Relaxed surfaces of HfZnPt (Pnma)

Miller indices refer to the conventional cell with roughly a = 6.4 Å, b = 4.2 Å, c = 7.5 Å. A slab's termination, or an adsorbate's site, needn't be the most stable one. Unless it was free, the lattice is the bulk crystal's, which may come from another functional.

A (210) slab (20 Hf, 20 Pt and 20 Zn atoms), relaxed in PBEsol:
60
Lattice="7.5183 0 0 0 10.5721 0 0 0 26.3382" pbc="T T F"
Pt 4.675 0.257 7.669
Pt 6.602 5.543 7.669
Hf 6.097 2.818 7.836
Zn 4.087 5.087 7.835
Hf 5.18 8.104 7.836
Zn 7.19 10.373 7.835
Zn 3.207 2.377 7.987
Zn 0.552 7.663 7.987
Pt 0.854 1.925 8.713
Hf 1.388 4.704 8.676
Pt 2.905 7.211 8.713
Hf 2.372 9.99 8.676
Pt 4.589 3.546 9.954
Pt 6.688 8.832 9.954
Hf 5.175 0.823 10.139
Hf 6.103 6.109 10.139
Zn 7.045 3.1 10.566
Zn 4.232 8.386 10.566
Zn 0.483 0.318 10.773
Zn 3.276 5.604 10.773
Hf 2.331 2.653 11.126
Hf 1.428 7.939 11.126
Pt 0.801 5.244 11.231
Pt 2.958 10.53 11.231
Pt 6.687 1.539 12.623
Hf 5.185 4.134 12.596
Pt 4.591 6.825 12.623
Hf 6.093 9.42 12.596
Zn 4.231 1.192 13.084
Zn 7.047 6.478 13.084
Zn 0.471 3.658 13.254
Zn 3.288 8.944 13.254
Hf 1.426 0.716 13.742
Pt 2.928 3.311 13.715
Hf 2.333 6.002 13.742
Pt 0.831 8.597 13.715
Pt 6.717 4.892 15.108
Pt 4.56 10.178 15.108
Hf 6.09 2.197 15.212
Hf 5.187 7.483 15.212
Zn 4.243 4.532 15.565
Zn 7.035 9.818 15.565
Zn 3.286 1.75 15.772
Zn 0.473 7.036 15.772
Hf 1.415 4.027 16.199
Hf 2.344 9.313 16.199
Pt 0.83 1.304 16.385
Pt 2.929 6.59 16.385
Pt 4.613 2.924 17.626
Pt 6.665 8.21 17.626
Hf 5.147 0.146 17.662
Hf 6.131 5.432 17.662
Zn 6.966 2.473 18.351
Zn 4.311 7.759 18.351
Hf 2.338 2.032 18.502
Zn 3.431 5.049 18.503
Hf 1.421 7.318 18.502
Zn 0.328 10.335 18.503
Pt 0.916 4.592 18.669
Pt 2.843 9.878 18.669

A (101) slab (12 Hf, 12 Pt and 12 Zn atoms), relaxed in PBEsol:
36
Lattice="4.226 0 0 0 9.8416 0 0 0 28.735" pbc="T T F"
Zn 1.057 1.975 7.622
Zn 1.057 5.995 8.029
Pt 3.17 7.47 7.999
Hf 3.17 3.792 8.57
Pt 3.17 1.116 8.742
Hf 1.057 8.944 8.813
Pt 1.057 4.39 10.057
Hf 3.17 6.626 10.374
Hf 1.057 1.796 10.517
Zn 3.17 9.589 10.928
Pt 1.057 8.143 11.299
Zn 3.17 3.975 11.525
Zn 1.057 5.795 12.278
Pt 3.17 1.699 12.639
Zn 1.057 0.258 12.98
Hf 3.17 7.959 13.383
Hf 1.057 3.191 13.558
Pt 3.17 5.338 13.719
Pt 1.057 8.602 15.016
Hf 3.17 0.907 15.177
Hf 1.057 5.98 15.352
Zn 3.17 3.84 15.755
Pt 1.057 2.399 16.096
Zn 3.17 8.145 16.457
Zn 1.057 0.123 17.21
Pt 3.17 5.797 17.436
Zn 1.057 4.35 17.807
Hf 3.17 2.302 18.218
Hf 1.057 7.313 18.361
Pt 3.17 9.549 18.678
Hf 3.17 4.996 19.922
Pt 1.057 2.982 19.993
Hf 1.057 0.306 20.165
Pt 1.057 6.47 20.736
Zn 3.17 7.945 20.706
Zn 3.17 2.123 21.113

A (102) slab (16 Hf, 16 Pt and 16 Zn atoms), relaxed in PBEsol:
48
Lattice="4.226 0 0 0 14.7599 0 0 0 27.7902" pbc="T T F"
Zn 1.057 0.388 7.578
Hf 3.17 2.416 8.029
Zn 3.17 8.861 8.326
Hf 3.17 5.731 8.749
Pt 3.17 14.701 8.899
Pt 1.057 3.707 8.966
Pt 1.057 7.44 9.024
Pt 3.17 11.407 9.108
Zn 1.057 9.944 9.614
Hf 1.057 12.967 9.603
Hf 1.057 1.358 10.355
Zn 3.17 3.629 10.6
Zn 1.057 5.621 10.762
Hf 3.17 7.931 10.983
Zn 3.17 14.183 11.42
Hf 3.17 11.187 11.666
Pt 3.17 5.638 12.237
Pt 1.057 9.202 12.182
Pt 1.057 12.864 12.234
Pt 3.17 1.838 12.353
Hf 1.057 3.573 12.812
Zn 1.057 0.538 13.129
Hf 1.057 6.871 13.548
Zn 3.17 9.17 13.774
Zn 1.057 11.055 14.016
Hf 3.17 13.354 14.242
Zn 3.17 4.927 14.661
Hf 3.17 1.893 14.979
Pt 1.057 3.627 15.437
Pt 3.17 7.361 15.556
Pt 3.17 11.023 15.608
Pt 1.057 14.587 15.553
Hf 1.057 9.038 16.125
Zn 1.057 6.042 16.37
Hf 1.057 12.294 16.807
Zn 3.17 14.604 17.029
Zn 1.057 1.836 17.19
Hf 3.17 4.108 17.435
Hf 3.17 7.258 18.187
Zn 3.17 10.281 18.176
Pt 1.057 8.818 18.683
Pt 3.17 1.758 18.824
Pt 3.17 12.785 18.767
Pt 1.057 5.525 18.891
Hf 1.057 14.494 19.041
Zn 1.057 11.364 19.464
Hf 1.057 3.049 19.762
Zn 3.17 5.077 20.212

A (110) slab (16 Hf, 16 Pt and 16 Zn atoms), relaxed in PBEsol:
48
Lattice="7.6284 0 0 0 7.5183 0 0 0 29.0138" pbc="T T F"
Pt 6.637 4.834 7.813
Zn 7.39 7.234 7.877
Hf 7.603 2.479 8.559
Zn 4.762 3.255 8.627
Hf 4.379 6.138 8.711
Pt 1.841 6.767 9.224
Pt 5.55 0.916 9.268
Zn 2.325 4.197 9.275
Hf 3.018 1.481 10.123
Hf 7.116 5.269 10.277
Zn 0.137 0.545 10.7
Pt 0.717 3.027 10.981
Pt 4.471 4.59 10.956
Zn 5.106 7.056 11.379
Hf 5.739 2.377 11.778
Hf 2.195 6.106 11.86
Zn 2.867 3.277 12.444
Pt 3.383 0.803 12.757
Pt 7.277 6.701 12.806
Zn 0.129 4.258 13.14
Hf 0.806 1.454 13.518
Hf 4.811 5.207 13.649
Zn 5.548 0.494 14.167
Pt 5.973 2.956 14.446
Pt 2.26 4.562 14.568
Zn 2.685 7.024 14.847
Hf 3.422 2.311 15.365
Hf 7.427 6.064 15.496
Zn 0.476 3.261 15.874
Pt 0.956 0.817 16.208
Pt 4.85 6.716 16.256
Zn 5.367 4.241 16.57
Hf 6.038 1.412 17.154
Hf 2.495 5.141 17.235
Zn 3.127 0.462 17.634
Pt 7.517 4.491 18.032
Pt 3.762 2.928 18.058
Zn 0.468 6.973 18.314
Hf 1.117 2.25 18.737
Hf 5.215 6.038 18.89
Zn 5.908 3.322 19.738
Pt 2.683 6.602 19.745
Pt 6.392 0.751 19.79
Hf 3.854 1.381 20.303
Zn 3.471 4.264 20.387
Hf 0.63 5.04 20.455
Zn 0.844 0.284 21.137
Pt 1.596 2.685 21.201
